Relaxed structures: Pm-3m LaMg(110) on Fm-3m Cu(111)

4 cells of LaMg(110) on 16 of Cu(111), with [1-1-1] along [2-31]; the film is strained by +2.4% and −3.0% in the plane and +0.4% along its normal. The learned potential PET-MAD placed the film on the substrate, for up to three pairs of terminations. DFT then relaxed up to 6 Å on each side of the interface, with the rest of the substrate held and the rest of the film rigid, and the same atoms of each slab alone.

The interface (96 Cu, 20 La and 20 Mg atoms), relaxed in r2SCAN+rVV10:
136
Lattice="-1.262 6.5574 0 -12.6197 -4.3716 0 0 0 38.4" pbc="T T F"
Cu -11.357 -3.648 7.415
Cu -12.619 -1.462 7.415
Cu -10.095 -1.462 7.415
Cu -7.571 -1.462 7.415
Cu -5.047 -1.462 7.415
Cu -11.357 0.724 7.415
Cu -8.833 0.724 7.415
Cu -6.309 0.724 7.415
Cu -3.785 0.724 7.415
Cu -1.261 0.724 7.415
Cu -10.095 2.909 7.415
Cu -7.571 2.909 7.415
Cu -5.047 2.909 7.415
Cu -2.523 2.909 7.415
Cu -3.785 5.095 7.415
Cu -1.261 5.095 7.415
Cu -12.62 -2.92 9.443
Cu -10.096 -2.92 9.443
Cu -11.358 -0.734 9.443
Cu -8.834 -0.734 9.443
Cu -6.31 -0.734 9.443
Cu -3.786 -0.734 9.443
Cu -12.62 1.452 9.443
Cu -10.096 1.452 9.443
Cu -7.572 1.452 9.443
Cu -5.048 1.452 9.443
Cu -2.524 1.452 9.443
Cu -8.834 3.638 9.443
Cu -6.31 3.638 9.443
Cu -3.786 3.638 9.443
Cu -1.262 3.638 9.443
Cu -2.524 5.823 9.443
Cu -12.615 -4.369 11.476
Cu -11.353 -2.184 11.476
Cu -8.829 -2.184 11.476
Cu -6.305 -2.184 11.476
Cu -12.615 0.002 11.476
Cu -10.091 0.002 11.476
Cu -7.567 0.002 11.476
Cu -5.043 0.002 11.476
Cu -2.519 0.002 11.476
Cu -11.353 2.188 11.476
Cu -8.829 2.188 11.476
Cu -6.305 2.188 11.476
Cu -3.781 2.188 11.476
Cu -1.257 2.188 11.476
Cu -5.043 4.374 11.476
Cu -2.519 4.374 11.476
Cu -11.347 -3.639 13.524
Cu -12.624 -1.453 13.522
Cu -10.095 -1.458 13.533
Cu -7.572 -1.454 13.511
Cu -5.049 -1.461 13.525
Cu -11.35 0.731 13.532
Cu -8.827 0.739 13.544
Cu -6.31 0.747 13.531
Cu -3.796 0.727 13.511
Cu -1.258 0.731 13.513
Cu -10.095 2.914 13.535
Cu -7.569 2.916 13.53
Cu -5.032 2.921 13.54
Cu -2.52 2.937 13.527
Cu -3.784 5.103 13.527
Cu -1.246 5.106 13.526
Cu -6.316 -0.691 15.536
Cu -2.543 1.471 15.496
Cu -2.502 5.814 15.541
Cu -12.609 -2.911 15.553
Cu -10.096 -2.911 15.605
Cu -11.386 -0.742 15.558
Cu -8.819 -0.737 15.564
Cu -3.81 -0.742 15.565
Cu -12.595 1.47 15.592
Cu -10.097 1.468 15.599
Cu -7.569 1.471 15.622
Cu -5.045 1.463 15.601
Cu -8.838 3.64 15.56
Cu -6.283 3.622 15.57
Cu -3.766 3.668 15.63
Cu -1.262 3.678 15.603
Cu -6.279 -2.135 17.471
Cu -10.119 -0.069 17.512
Cu -2.489 0.005 17.459
Cu -1.301 2.172 17.512
Cu -0.023 0.032 17.588
Cu -3.757 2.148 17.635
Cu -11.367 -2.186 17.695
Cu -8.791 -2.193 17.675
Cu -12.614 0.022 17.704
Cu -7.598 -0.007 17.68
Cu -5.054 -0.005 17.683
Cu -11.362 2.185 17.744
Cu -8.823 2.192 17.709
Cu -6.288 2.211 17.73
Cu -5.042 4.377 17.708
Cu -2.518 4.381 17.873
Mg -9.926 -2.699 19.993
Mg -6.478 0.706 19.966
Mg -13.396 1.583 19.98
Mg -4.254 3.049 20.003
La -3.096 -0.19 20.098
La -9.962 0.677 20.129
La -0.696 2.68 20.144
La -7.71 3.921 20.128
Mg -5.074 -0.908 22.803
La -8.591 -0.615 22.812
Mg -12.034 0.155 22.806
Mg -9.519 2.638 22.841
La -2.922 4.88 22.799
La -11.677 -3.198 22.871
Mg -2.585 1.593 22.887
La -5.994 2.291 22.891
Mg -9.934 -2.07 25.648
La -3.624 0.116 25.648
Mg -7.095 0.663 25.648
La -10.565 1.209 25.648
La -0.785 2.848 25.648
Mg -4.255 3.395 25.648
La -7.726 3.941 25.648
Mg -1.416 6.127 25.648
La -11.344 -3.443 28.448
La -8.505 -0.711 28.448
La -5.665 2.021 28.448
La -2.826 4.754 28.448
Mg -5.033 -1.256 28.461
Mg -11.974 -0.163 28.461
Mg -2.194 1.476 28.461
Mg -9.135 2.569 28.461
Mg -9.915 -2.086 31.164
La -3.611 0.096 31.157
Mg -7.076 0.646 31.164
La -10.552 1.189 31.157
La -0.771 2.829 31.157
Mg -4.236 3.378 31.164
La -7.712 3.921 31.157
Mg -1.397 6.11 31.164

The strained slab of Pm-3m LaMg(110) alone (20 La and 20 Mg atoms), relaxed in r2SCAN+rVV10:
40
Lattice="-1.262 6.5574 0 -12.6197 -4.3716 0 0 0 24" pbc="T T F"
La -3.247 0.005 6.419
Mg -6.695 0.689 6.431
La -10.188 1.097 6.42
Mg -13.636 1.782 6.429
Mg -9.953 -2.277 6.486
La -0.803 2.795 6.504
Mg -4.274 3.188 6.487
La -7.745 3.888 6.503
Mg -4.997 -1.031 9.094
Mg -11.938 0.061 9.095
La -8.474 -0.633 9.16
Mg -2.39 1.553 9.205
Mg -9.33 2.645 9.205
La -2.796 4.833 9.159
La -11.507 -3.254 9.269
La -5.828 2.211 9.269
Mg -9.914 -2.025 11.981
La -3.604 0.16 11.981
Mg -7.074 0.707 11.981
La -10.545 1.253 11.981
La -0.764 2.893 11.981
Mg -4.235 3.439 11.981
La -7.705 3.986 11.981
Mg -1.395 6.171 11.981
La -11.323 -3.399 14.781
Mg -5.013 -1.212 14.794
La -8.484 -0.666 14.781
Mg -11.953 -0.119 14.794
Mg -2.173 1.521 14.794
La -5.644 2.066 14.781
Mg -9.114 2.613 14.794
La -2.805 4.798 14.781
Mg -9.894 -2.042 17.498
La -3.59 0.141 17.49
Mg -7.055 0.69 17.498
La -10.531 1.234 17.49
La -0.751 2.873 17.49
Mg -4.216 3.423 17.498
La -7.691 3.966 17.49
Mg -1.376 6.155 17.498
